Relaxed structures from a DFT study of interstitial He at the triple Shockley stacking fault (5,3) on (0001) in SiC (P63mc); 4H polytype

They can include metastable forms, forms that only their symmetry keeps from distorting, and reference structures, such as a clean host or a free molecule. Many lattices were held, and may come from another functional. Learned potentials proposed many of the starting structures, and made any amorphous part.

A periodic cell with the fault and a point defect at one site (144 C, 1 He and 144 Si atoms), relaxed in r2SCAN:
289
Lattice="9.2277 -5.3276 0 0 10.6552 0 -1.538 -0.8879 30.1988" pbc="T T T"
Si 4.615 -2.665 0.008
Si 7.691 -2.665 0.008
Si 0.001 -0.001 0.009
Si 3.077 -0.001 0.008
Si 6.153 -0.001 0.008
Si 1.539 2.663 0.008
Si 4.615 2.663 0.008
Si 7.691 2.663 0.008
Si 0.001 5.327 0.008
Si 3.077 5.327 0.009
Si 6.153 5.327 0.008
Si 1.539 7.991 0.008
C 4.615 -2.664 1.9
C 7.691 -2.664 1.9
C 0.001 -0.001 1.901
C 3.077 -0.001 1.9
C 6.153 -0.001 1.901
C 1.539 2.663 1.901
C 4.615 2.663 1.9
C 7.691 2.663 1.9
C 0.001 5.327 1.901
C 3.077 5.327 1.901
C 6.153 5.327 1.901
C 1.539 7.991 1.9
Si 6.153 -3.552 2.525
Si 1.539 -0.889 2.525
Si 4.615 -0.889 2.525
Si 7.691 -0.889 2.525
Si 0.001 1.775 2.525
Si 3.077 1.775 2.525
Si 6.153 1.775 2.525
Si 1.539 4.439 2.525
Si 4.615 4.439 2.525
Si 7.691 4.439 2.525
Si 0.001 7.103 2.525
Si 3.077 7.103 2.525
C 6.152 -3.553 4.411
C 1.538 -0.889 4.411
C 4.614 -0.889 4.411
C 7.69 -0.889 4.411
C 0 1.775 4.411
C 3.076 1.775 4.411
C 6.152 1.775 4.411
C 1.538 4.439 4.411
C 4.614 4.439 4.411
C 7.69 4.439 4.411
C 0 7.103 4.411
C 3.076 7.103 4.411
Si 7.69 -4.441 5.042
Si 3.076 -1.777 5.042
Si 6.152 -1.777 5.042
Si 1.538 0.887 5.042
Si 4.614 0.887 5.042
Si 7.69 0.887 5.042
Si 0 3.551 5.042
Si 3.076 3.551 5.042
Si 6.152 3.551 5.042
Si 1.538 6.215 5.042
Si 4.614 6.215 5.042
Si 0 8.879 5.042
C 7.689 -4.441 6.934
C 3.075 -1.777 6.934
C 6.151 -1.777 6.934
C 1.537 0.887 6.934
C 4.613 0.887 6.934
C 7.689 0.887 6.934
C -0.001 3.551 6.934
C 3.075 3.551 6.935
C 6.151 3.551 6.935
C 1.537 6.215 6.934
C 4.613 6.214 6.934
C -0.001 8.878 6.935
Si 6.151 -3.553 7.559
Si 1.537 -0.889 7.559
Si 4.613 -0.889 7.559
Si 7.689 -0.889 7.559
Si -0.001 1.775 7.559
Si 3.075 1.775 7.559
Si 6.151 1.775 7.559
Si 1.537 4.439 7.559
Si 4.613 4.438 7.559
Si 7.689 4.438 7.559
Si -0.001 7.102 7.559
Si 3.075 7.102 7.559
C 6.151 -3.553 9.446
C 1.537 -0.889 9.445
C 4.612 -0.889 9.446
C 7.689 -0.889 9.446
C -0.001 1.774 9.445
C 3.074 1.774 9.446
C 6.15 1.774 9.446
C 1.537 4.438 9.446
C 4.612 4.438 9.446
C 7.688 4.438 9.446
C -0.001 7.102 9.446
C 3.075 7.102 9.446
Si 4.613 -2.665 10.072
Si 7.689 -2.665 10.072
Si -0.001 -0.001 10.073
Si 3.074 -0.001 10.073
Si 6.151 -0.002 10.072
Si 1.537 2.662 10.073
Si 4.612 2.662 10.072
Si 7.688 2.662 10.072
Si -0.001 5.326 10.072
Si 3.075 5.326 10.072
Si 6.15 5.326 10.072
Si 1.537 7.991 10.072
C 4.613 -2.665 11.959
C 7.69 -2.666 11.959
C -0.001 -0.001 11.96
C 3.075 -0.001 11.96
C 6.151 -0.002 11.959
C 1.537 2.662 11.96
C 4.612 2.662 11.959
C 7.688 2.662 11.959
C -0.001 5.327 11.96
C 3.075 5.327 11.959
C 6.15 5.326 11.96
C 1.537 7.991 11.959
Si 7.689 -4.441 12.585
Si 3.075 -1.777 12.586
Si 6.153 -1.778 12.585
Si 1.537 0.887 12.588
Si 4.613 0.886 12.586
Si 7.689 0.887 12.586
Si 6.149 3.549 12.585
Si -0.001 3.551 12.586
Si 3.075 3.551 12.586
Si 1.537 6.216 12.585
Si 4.613 6.214 12.586
Si -0.001 8.878 12.586
C 7.689 -4.442 14.473
C 3.077 -1.777 14.473
C 6.155 -1.779 14.471
C 1.537 0.887 14.476
C 4.614 0.886 14.473
C 7.689 0.887 14.474
C 6.148 3.549 14.471
C 0 3.552 14.473
C 3.075 3.552 14.473
C 1.538 6.219 14.471
C 4.613 6.215 14.474
C -0.002 8.878 14.473
Si 6.152 -3.554 15.1
Si 1.538 -0.891 15.101
Si 4.619 -0.892 15.093
Si 7.691 -0.888 15.1
Si -0.002 1.776 15.102
Si 3.077 1.776 15.101
Si 6.151 1.773 15.1
Si 1.538 4.445 15.093
Si 4.612 4.439 15.1
Si 7.684 4.436 15.093
Si -0.001 7.104 15.1
Si 3.077 7.104 15.1
C 6.153 -3.556 16.988
C 1.538 -0.895 16.986
C 4.633 -0.9 16.978
C 7.693 -0.887 16.988
C -0.006 1.778 16.986
C 3.082 1.778 16.986
C 6.151 1.772 16.988
C 4.611 4.44 16.988
C 7.67 4.428 16.978
C 1.538 4.461 16.978
C -0.002 7.105 16.988
C 3.078 7.105 16.988
Si 4.618 -2.67 17.621
Si 7.689 -2.664 17.618
Si -0.039 -0.023 17.604
Si 3.114 -0.023 17.604
Si 6.158 -0.002 17.621
Si 1.538 2.707 17.604
Si 4.615 2.664 17.618
Si 7.685 2.658 17.621
Si -0.002 5.333 17.621
Si 3.078 5.333 17.621
Si 6.145 5.326 17.621
Si 1.538 7.99 17.618
He 1.538 0.888 18.456
C 4.616 -2.667 19.514
C 7.685 -2.662 19.513
C -0.025 -0.016 19.521
C 3.101 -0.016 19.521
C 6.155 -0.002 19.514
C 1.538 2.692 19.521
C 4.619 2.666 19.513
C 7.688 2.661 19.514
C -0.001 5.33 19.514
C 3.077 5.33 19.514
C 6.149 5.326 19.514
C 1.538 7.984 19.513
Si 6.151 -3.554 20.14
Si 1.538 -0.901 20.145
Si 4.624 -0.894 20.148
Si 7.691 -0.888 20.14
Si -0.01 1.781 20.145
Si 3.087 1.781 20.145
Si 6.153 1.773 20.14
Si 4.613 4.44 20.14
Si 7.68 4.433 20.148
Si 1.538 4.45 20.148
Si -0.002 7.103 20.14
Si 3.078 7.103 20.14
C 6.152 -3.554 22.028
C 1.538 -0.891 22.03
C 4.618 -0.892 22.034
C 7.691 -0.889 22.028
C -0.001 1.775 22.03
C 3.077 1.775 22.03
C 6.151 1.774 22.028
C 1.538 4.444 22.034
C 4.613 4.439 22.028
C 7.685 4.436 22.034
C -0.001 7.103 22.028
C 3.076 7.103 22.028
Si 7.688 -4.442 22.656
Si 3.078 -1.778 22.656
Si 6.154 -1.779 22.657
Si 1.538 0.887 22.654
Si 4.615 0.885 22.656
Si 7.69 0.887 22.655
Si 6.149 3.549 22.657
Si 0.001 3.552 22.656
Si 3.075 3.552 22.656
Si 1.538 6.217 22.657
Si 4.614 6.214 22.655
Si -0.002 8.878 22.656
C 7.69 -4.441 24.543
C 3.076 -1.777 24.543
C 6.153 -1.778 24.543
C 1.538 0.887 24.541
C 4.614 0.887 24.542
C 7.69 0.887 24.542
C 6.15 3.55 24.543
C 0 3.551 24.542
C 3.076 3.551 24.543
C 1.538 6.216 24.543
C 4.614 6.214 24.542
C 0 8.878 24.543
Si 4.615 -2.665 25.173
Si 7.69 -2.665 25.174
Si 0 -0.001 25.173
Si 3.076 -0.001 25.173
Si 6.152 -0.002 25.173
Si 1.538 2.663 25.173
Si 4.613 2.662 25.174
Si 7.689 2.663 25.173
Si 0 5.327 25.173
Si 3.076 5.327 25.173
Si 6.152 5.326 25.173
Si 1.538 7.991 25.174
C 4.615 -2.665 27.066
C 7.691 -2.665 27.066
C 0.001 -0.001 27.065
C 3.077 -0.001 27.065
C 6.153 -0.001 27.065
C 1.539 2.663 27.065
C 4.614 2.663 27.066
C 7.69 2.663 27.065
C 0.001 5.327 27.066
C 3.077 5.327 27.065
C 6.152 5.327 27.065
C 1.539 7.991 27.066
Si 7.691 -4.441 27.69
Si 3.077 -1.777 27.69
Si 6.153 -1.777 27.69
Si 1.539 0.887 27.69
Si 4.615 0.887 27.69
Si 7.69 0.887 27.69
Si 0.001 3.551 27.69
Si 3.076 3.551 27.69
Si 6.152 3.551 27.69
Si 1.539 6.215 27.69
Si 4.615 6.215 27.69
Si 0.001 8.879 27.69
C 7.691 -4.441 29.576
C 3.077 -1.777 29.576
C 6.153 -1.777 29.576
C 1.539 0.887 29.575
C 4.615 0.887 29.576
C 7.691 0.887 29.576
C 0.001 3.551 29.576
C 3.077 3.551 29.576
C 6.153 3.551 29.576
C 1.539 6.215 29.576
C 4.615 6.215 29.576
C 0.001 8.879 29.576

A periodic cell with the fault and a point defect at one site (144 C, 1 He and 144 Si atoms), relaxed in r2SCAN:
289
Lattice="9.2277 -5.3276 0 0 10.6552 0 -1.538 -0.8879 30.1988" pbc="T T T"
Si 4.615 -2.664 0.008
Si 7.691 -2.664 0.008
Si 0.002 -0.001 0.008
Si 3.077 -0.001 0.008
Si 6.153 -0.001 0.008
Si 1.54 2.663 0.008
Si 4.615 2.663 0.008
Si 7.691 2.663 0.008
Si 0.002 5.327 0.008
Si 3.077 5.327 0.008
Si 6.153 5.327 0.008
Si 1.54 7.991 0.008
C 4.616 -2.664 1.9
C 7.691 -2.664 1.9
C 0.002 -0.001 1.9
C 3.078 -0.001 1.9
C 6.153 -0.001 1.9
C 1.54 2.663 1.9
C 4.616 2.663 1.9
C 7.691 2.663 1.9
C 0.002 5.327 1.9
C 3.078 5.327 1.9
C 6.153 5.327 1.9
C 1.54 7.991 1.9
Si 6.153 -3.552 2.524
Si 1.54 -0.889 2.524
Si 4.615 -0.889 2.524
Si 7.691 -0.889 2.524
Si 0.002 1.775 2.524
Si 3.077 1.775 2.524
Si 6.153 1.775 2.524
Si 1.54 4.439 2.524
Si 4.615 4.439 2.524
Si 7.691 4.439 2.524
Si 0.002 7.103 2.524
Si 3.077 7.103 2.524
C 6.153 -3.552 4.41
C 1.539 -0.889 4.41
C 4.615 -0.889 4.41
C 7.691 -0.889 4.41
C 0.001 1.775 4.41
C 3.077 1.775 4.41
C 6.153 1.775 4.41
C 1.539 4.439 4.41
C 4.615 4.439 4.41
C 7.691 4.439 4.41
C 0.001 7.103 4.41
C 3.077 7.103 4.41
Si 7.691 -4.44 5.041
Si 3.077 -1.777 5.041
Si 6.153 -1.777 5.041
Si 1.539 0.887 5.041
Si 4.615 0.887 5.041
Si 7.691 0.887 5.041
Si 0.001 3.551 5.041
Si 3.077 3.551 5.041
Si 6.153 3.551 5.041
Si 1.539 6.215 5.041
Si 4.615 6.215 5.041
Si 0.001 8.879 5.041
C 7.69 -4.441 6.933
C 3.076 -1.777 6.933
C 6.152 -1.777 6.933
C 1.538 0.887 6.933
C 4.614 0.887 6.933
C 7.69 0.887 6.933
C 0 3.551 6.933
C 3.075 3.551 6.933
C 6.152 3.551 6.933
C 1.538 6.215 6.933
C 4.614 6.214 6.933
C 0 8.879 6.933
Si 6.152 -3.553 7.557
Si 1.538 -0.889 7.558
Si 4.614 -0.889 7.558
Si 7.69 -0.889 7.558
Si 0 1.775 7.558
Si 3.075 1.775 7.557
Si 6.151 1.775 7.558
Si 1.538 4.439 7.558
Si 4.613 4.438 7.558
Si 7.69 4.439 7.558
Si 0 7.103 7.557
Si 3.076 7.102 7.558
C 6.152 -3.553 9.444
C 1.537 -0.889 9.444
C 4.614 -0.89 9.444
C 7.689 -0.888 9.444
C -0.001 1.775 9.444
C 3.074 1.774 9.444
C 6.15 1.775 9.444
C 1.537 4.439 9.444
C 4.612 4.438 9.444
C 7.689 4.439 9.444
C -0.001 7.104 9.444
C 3.076 7.102 9.444
Si 4.615 -2.666 10.07
Si 7.69 -2.664 10.07
Si -0.001 -0.001 10.073
Si 3.076 -0.002 10.07
Si 6.151 -0.001 10.071
Si 1.537 2.663 10.07
Si 4.611 2.662 10.07
Si 7.688 2.663 10.07
Si -0.001 5.329 10.07
Si 3.075 5.327 10.071
Si 6.151 5.326 10.07
Si 1.538 7.99 10.07
C 4.618 -2.667 11.956
C 7.69 -2.662 11.957
C -0.001 -0.001 11.96
C 3.077 -0.003 11.957
C 6.151 -0.001 11.959
C 1.536 2.665 11.957
C 4.609 2.66 11.957
C 7.687 2.663 11.957
C 0 5.332 11.957
C 3.075 5.327 11.959
C 6.15 5.325 11.957
C 1.54 7.99 11.957
Si 7.686 -4.439 12.584
Si 3.081 -1.78 12.577
Si 6.153 -1.776 12.586
Si 1.54 0.889 12.584
Si 4.613 0.885 12.586
Si 7.688 0.889 12.586
Si 6.146 3.547 12.577
Si 0 3.557 12.577
Si 3.074 3.551 12.586
Si 1.539 6.216 12.586
Si 4.614 6.213 12.586
Si 0 8.875 12.584
C 7.678 -4.434 14.465
C 3.1 -1.79 14.465
C 6.156 -1.775 14.475
C 1.549 0.894 14.465
C 4.613 0.883 14.475
C 7.687 0.89 14.475
C 6.128 3.537 14.465
C 0 3.578 14.465
C 3.072 3.552 14.475
C 1.541 6.217 14.475
C 4.615 6.211 14.475
C 0 8.865 14.465
Si 6.151 -3.552 15.1
Si 1.585 -0.916 15.083
Si 4.623 -0.89 15.103
Si 7.686 -0.88 15.103
Si 0 1.829 15.083
Si 3.077 1.776 15.1
Si 6.147 1.767 15.103
Si 1.542 4.447 15.103
Si 4.604 4.438 15.103
Si 7.643 4.412 15.083
Si 0 7.102 15.1
Si 3.081 7.095 15.103
He 0 0 15.734
C 6.154 -3.553 16.991
C 1.551 -0.896 17.001
C 4.617 -0.89 16.99
C 7.69 -0.885 16.99
C 0.001 1.79 17.001
C 3.075 1.774 16.991
C 6.15 1.773 16.99
C 1.539 4.442 16.99
C 4.611 4.438 16.99
C 7.678 4.432 17
C 0.001 7.104 16.991
C 3.079 7.101 16.99
Si 4.617 -2.666 17.622
Si 7.691 -2.66 17.625
Si 3.079 -0.004 17.625
Si 6.152 -0.001 17.622
Si 1.537 2.667 17.625
Si 4.612 2.662 17.622
Si 7.686 2.662 17.625
Si 0.001 5.33 17.622
Si 3.076 5.327 17.622
Si 6.149 5.324 17.625
Si 1.543 7.989 17.625
Si 0 -0.001 17.681
C 4.614 -2.664 19.516
C 7.689 -2.664 19.52
C 0.001 -0.001 19.545
C 3.078 0 19.52
C 6.152 -0.001 19.516
C 1.54 2.664 19.52
C 4.615 2.663 19.516
C 7.69 2.662 19.519
C 0.001 5.326 19.516
C 3.077 5.327 19.516
C 6.151 5.327 19.519
C 1.539 7.989 19.52
Si 6.151 -3.552 20.143
Si 4.615 -0.889 20.142
Si 7.69 -0.888 20.142
Si 3.078 1.776 20.143
Si 6.152 1.774 20.142
Si 1.539 4.44 20.142
Si 4.614 4.439 20.142
Si 0.001 7.102 20.143
Si 3.077 7.102 20.142
Si 1.544 -0.892 20.15
Si 0.001 1.782 20.15
Si 7.685 4.435 20.15
C 6.152 -3.553 22.03
C 1.54 -0.89 22.034
C 4.615 -0.889 22.03
C 7.69 -0.888 22.03
C 0.001 1.777 22.034
C 3.077 1.775 22.03
C 6.152 1.774 22.03
C 1.539 4.439 22.03
C 4.614 4.438 22.03
C 7.689 4.438 22.034
C 0.001 7.102 22.03
C 3.077 7.102 22.03
Si 7.69 -4.44 22.658
Si 3.078 -1.778 22.658
Si 6.153 -1.777 22.656
Si 1.539 0.887 22.658
Si 4.614 0.886 22.656
Si 7.69 0.887 22.656
Si 6.151 3.55 22.658
Si 0.001 3.553 22.658
Si 3.076 3.551 22.656
Si 1.539 6.215 22.656
Si 4.615 6.214 22.656
Si 0.001 8.877 22.658
C 7.69 -4.441 24.544
C 3.078 -1.777 24.544
C 6.153 -1.777 24.543
C 1.539 0.887 24.544
C 4.615 0.887 24.543
C 7.69 0.887 24.543
C 0.001 3.552 24.544
C 3.077 3.551 24.543
C 6.152 3.55 24.544
C 1.539 6.215 24.543
C 4.615 6.214 24.543
C 0.001 8.878 24.544
Si 4.615 -2.665 25.174
Si 7.691 -2.664 25.174
Si 0.001 -0.001 25.174
Si 3.077 -0.001 25.174
Si 6.153 -0.001 25.174
Si 1.539 2.663 25.174
Si 4.614 2.663 25.174
Si 7.69 2.663 25.174
Si 0.001 5.327 25.174
Si 3.077 5.327 25.174
Si 6.153 5.326 25.174
Si 1.539 7.99 25.174
C 4.616 -2.665 27.066
C 7.691 -2.664 27.066
C 0.002 -0.001 27.066
C 3.078 -0.001 27.066
C 6.153 -0.001 27.066
C 1.539 2.663 27.066
C 4.615 2.663 27.066
C 7.691 2.663 27.066
C 0.002 5.327 27.066
C 3.077 5.327 27.066
C 6.153 5.327 27.066
C 1.54 7.991 27.066
Si 7.691 -4.44 27.69
Si 3.078 -1.777 27.69
Si 6.153 -1.777 27.69
Si 1.54 0.887 27.69
Si 4.615 0.887 27.69
Si 7.691 0.887 27.69
Si 0.002 3.551 27.69
Si 3.077 3.551 27.69
Si 6.153 3.551 27.69
Si 1.54 6.215 27.69
Si 4.615 6.215 27.69
Si 0.002 8.879 27.69
C 7.691 -4.44 29.576
C 3.078 -1.777 29.576
C 6.153 -1.777 29.576
C 1.539 0.887 29.576
C 4.615 0.887 29.576
C 7.691 0.887 29.576
C 0.002 3.551 29.576
C 3.077 3.551 29.576
C 6.153 3.551 29.576
C 1.54 6.215 29.576
C 4.615 6.215 29.576
C 0.002 8.879 29.576

A periodic cell with the fault and a point defect at one site (144 C, 1 He and 144 Si atoms), relaxed in r2SCAN:
289
Lattice="9.2277 -5.3276 0 0 10.6552 0 -1.538 -0.8879 30.1988" pbc="T T T"
Si 4.615 -2.664 0.008
Si 7.691 -2.664 0.008
Si 0.001 -0.001 0.008
Si 3.077 -0.001 0.008
Si 6.153 -0.001 0.008
Si 1.539 2.663 0.008
Si 4.615 2.663 0.008
Si 7.691 2.663 0.008
Si 0.001 5.327 0.008
Si 3.077 5.327 0.008
Si 6.153 5.327 0.008
Si 1.539 7.991 0.008
C 4.615 -2.664 1.9
C 7.691 -2.664 1.9
C 0.001 -0.001 1.9
C 3.077 0 1.9
C 6.153 0 1.9
C 1.539 2.663 1.9
C 4.615 2.663 1.9
C 7.691 2.663 1.9
C 0.001 5.327 1.9
C 3.077 5.327 1.9
C 6.153 5.327 1.9
C 1.539 7.991 1.9
Si 6.153 -3.552 2.524
Si 1.539 -0.888 2.524
Si 4.615 -0.888 2.524
Si 7.691 -0.888 2.524
Si 0.001 1.775 2.524
Si 3.077 1.775 2.524
Si 6.153 1.775 2.524
Si 1.539 4.439 2.524
Si 4.615 4.439 2.524
Si 7.691 4.439 2.524
Si 0.001 7.103 2.524
Si 3.077 7.103 2.524
C 6.153 -3.553 4.409
C 1.539 -0.889 4.409
C 4.615 -0.889 4.409
C 7.691 -0.889 4.409
C 0.001 1.775 4.409
C 3.077 1.775 4.409
C 6.153 1.775 4.409
C 1.539 4.439 4.409
C 4.615 4.439 4.409
C 7.691 4.439 4.409
C 0.001 7.103 4.409
C 3.077 7.103 4.409
Si 7.691 -4.44 5.04
Si 3.077 -1.777 5.04
Si 6.153 -1.777 5.04
Si 1.539 0.887 5.041
Si 4.615 0.887 5.04
Si 7.691 0.887 5.041
Si 0.001 3.551 5.04
Si 3.077 3.551 5.04
Si 6.152 3.551 5.04
Si 1.539 6.215 5.04
Si 4.615 6.215 5.041
Si 0.001 8.879 5.04
C 7.69 -4.441 6.932
C 3.076 -1.777 6.932
C 6.153 -1.778 6.932
C 1.538 0.887 6.932
C 4.614 0.886 6.932
C 7.69 0.887 6.933
C 0 3.551 6.932
C 3.076 3.551 6.932
C 6.151 3.55 6.932
C 1.538 6.215 6.932
C 4.614 6.214 6.933
C 0 8.878 6.932
Si 6.152 -3.553 7.557
Si 1.538 -0.889 7.556
Si 4.615 -0.89 7.556
Si 7.69 -0.889 7.557
Si 0 1.775 7.556
Si 3.076 1.775 7.556
Si 6.152 1.774 7.557
Si 1.538 4.439 7.556
Si 4.614 4.438 7.557
Si 7.689 4.438 7.556
Si 0 7.103 7.557
Si 3.076 7.103 7.557
C 6.153 -3.554 9.444
C 1.538 -0.89 9.442
C 4.616 -0.891 9.441
C 7.691 -0.89 9.443
C 0 1.775 9.442
C 3.076 1.774 9.442
C 6.151 1.774 9.444
C 1.538 4.44 9.441
C 4.613 4.438 9.443
C 7.688 4.437 9.441
C 0 7.103 9.444
C 3.076 7.103 9.443
Si 4.615 -2.666 10.07
Si 7.69 -2.665 10.07
Si -0.002 -0.003 10.066
Si 3.079 -0.003 10.066
Si 6.153 -0.002 10.07
Si 1.538 2.665 10.066
Si 4.614 2.662 10.07
Si 7.689 2.662 10.07
Si 0 5.327 10.07
Si 3.076 5.327 10.07
Si 6.151 5.325 10.07
Si 1.538 7.99 10.07
C -0.004 -0.004 11.95
C 3.081 -0.004 11.95
C 1.538 2.667 11.95
C 4.616 -2.666 11.957
C 7.69 -2.665 11.958
C 6.154 -0.003 11.957
C 4.614 2.662 11.958
C 7.688 2.662 11.957
C 0 5.328 11.957
C 3.076 5.329 11.957
C 6.15 5.325 11.957
C 1.538 7.99 11.958
Si 7.688 -4.442 12.581
Si 3.079 -1.778 12.581
Si 6.153 -1.777 12.586
Si 1.538 0.887 12.56
Si 4.617 0.885 12.581
Si 7.69 0.887 12.585
Si 0.001 3.553 12.581
Si 3.076 3.553 12.581
Si 6.151 3.55 12.586
Si 1.538 6.215 12.586
Si 4.614 6.214 12.585
Si -0.002 8.877 12.581
C 1.539 0.887 14.424
C 7.681 -4.442 14.469
C 3.083 -1.785 14.469
C 6.152 -1.776 14.475
C 4.625 0.886 14.469
C 7.69 0.887 14.474
C -0.003 3.56 14.469
C 3.08 3.56 14.469
C 6.153 3.551 14.475
C 1.539 6.214 14.475
C 4.615 6.215 14.474
C -0.005 8.871 14.469
Si 6.148 -3.551 15.103
Si 1.539 -0.915 15.083
Si 4.615 -0.889 15.102
Si 7.687 -0.885 15.103
Si -0.022 1.788 15.083
Si 3.099 1.788 15.083
Si 6.157 1.776 15.103
Si 1.539 4.439 15.102
Si 4.618 4.442 15.103
Si 7.69 4.439 15.102
Si -0.001 7.098 15.103
Si 3.078 7.098 15.103
He 1.539 0.887 16.359
C 6.146 -3.551 16.991
C 1.539 -0.935 17.007
C 4.623 -0.894 16.992
C 7.686 -0.883 16.991
C -0.04 1.798 17.007
C 3.117 1.798 17.008
C 6.16 1.776 16.991
C 1.539 4.449 16.992
C 4.619 4.444 16.991
C 7.682 4.434 16.992
C -0.002 7.096 16.991
C 3.079 7.096 16.991
Si 4.612 -2.668 17.624
Si 7.67 -2.653 17.631
Si -0.021 -0.013 17.642
Si 3.099 -0.013 17.642
Si 6.155 0.003 17.624
Si 1.539 2.688 17.642
Si 4.635 2.675 17.631
Si 7.693 2.659 17.624
Si -0.004 5.326 17.624
Si 3.081 5.327 17.624
Si 6.15 5.331 17.624
Si 1.539 7.967 17.631
C 4.613 -2.665 19.518
C 7.684 -2.661 19.524
C -0.003 -0.003 19.528
C 3.08 -0.003 19.528
C 6.152 0.001 19.518
C 1.539 2.667 19.528
C 4.621 2.667 19.523
C 7.692 2.663 19.518
C -0.001 5.326 19.518
C 3.078 5.326 19.518
C 6.153 5.328 19.518
C 1.538 7.983 19.523
Si 6.15 -3.552 20.146
Si 1.538 -0.893 20.145
Si 4.617 -0.89 20.148
Si 7.689 -0.887 20.146
Si -0.003 1.777 20.144
Si 3.08 1.777 20.144
Si 6.154 1.776 20.146
Si 1.538 4.442 20.148
Si 4.616 4.44 20.146
Si 7.688 4.437 20.148
Si 0 7.101 20.146
Si 3.077 7.101 20.146
C 6.151 -3.553 22.033
C 1.538 -0.89 22.031
C 4.615 -0.89 22.033
C 7.69 -0.888 22.033
C -0.001 1.776 22.031
C 3.077 1.776 22.031
C 6.153 1.775 22.032
C 1.538 4.441 22.033
C 4.614 4.44 22.032
C 7.688 4.438 22.033
C -0.001 7.102 22.032
C 3.077 7.102 22.032
Si 7.689 -4.441 22.658
Si 3.076 -1.777 22.658
Si 6.153 -1.777 22.659
Si 1.538 0.887 22.656
Si 4.614 0.887 22.658
Si 7.69 0.887 22.66
Si 0 3.551 22.658
Si 3.076 3.551 22.658
Si 6.151 3.55 22.659
Si 1.538 6.216 22.659
Si 4.614 6.215 22.659
Si 0 8.878 22.658
C 7.69 -4.441 24.544
C 3.076 -1.777 24.544
C 6.152 -1.777 24.545
C 1.538 0.887 24.543
C 4.614 0.887 24.544
C 7.69 0.887 24.545
C 0 3.551 24.544
C 3.076 3.551 24.544
C 6.152 3.551 24.545
C 1.538 6.215 24.545
C 4.614 6.215 24.545
C 0 8.878 24.544
Si 4.614 -2.665 25.175
Si 7.69 -2.665 25.175
Si 0 -0.001 25.174
Si 3.076 -0.001 25.174
Si 6.152 -0.001 25.175
Si 1.538 2.663 25.174
Si 4.614 2.663 25.175
Si 7.69 2.663 25.175
Si 0 5.327 25.175
Si 3.076 5.327 25.175
Si 6.152 5.327 25.175
Si 1.538 7.991 25.175
C 4.615 -2.664 27.067
C 7.691 -2.664 27.067
C 0.001 -0.001 27.066
C 3.077 -0.001 27.066
C 6.153 -0.001 27.067
C 1.539 2.663 27.066
C 4.615 2.663 27.066
C 7.691 2.663 27.067
C 0.001 5.327 27.067
C 3.077 5.327 27.067
C 6.153 5.327 27.067
C 1.539 7.991 27.067
Si 7.691 -4.44 27.691
Si 3.077 -1.776 27.69
Si 6.153 -1.776 27.691
Si 1.539 0.887 27.69
Si 4.615 0.887 27.69
Si 7.691 0.887 27.691
Si 0.001 3.551 27.69
Si 3.077 3.551 27.69
Si 6.153 3.551 27.691
Si 1.539 6.215 27.691
Si 4.615 6.215 27.691
Si 0.001 8.879 27.69
C 7.691 -4.44 29.576
C 3.077 -1.776 29.576
C 6.153 -1.776 29.576
C 1.539 0.887 29.576
C 4.615 0.887 29.576
C 7.691 0.887 29.576
C 0.001 3.551 29.576
C 3.077 3.551 29.576
C 6.153 3.551 29.576
C 1.539 6.215 29.576
C 4.615 6.215 29.576
C 0.001 8.879 29.576
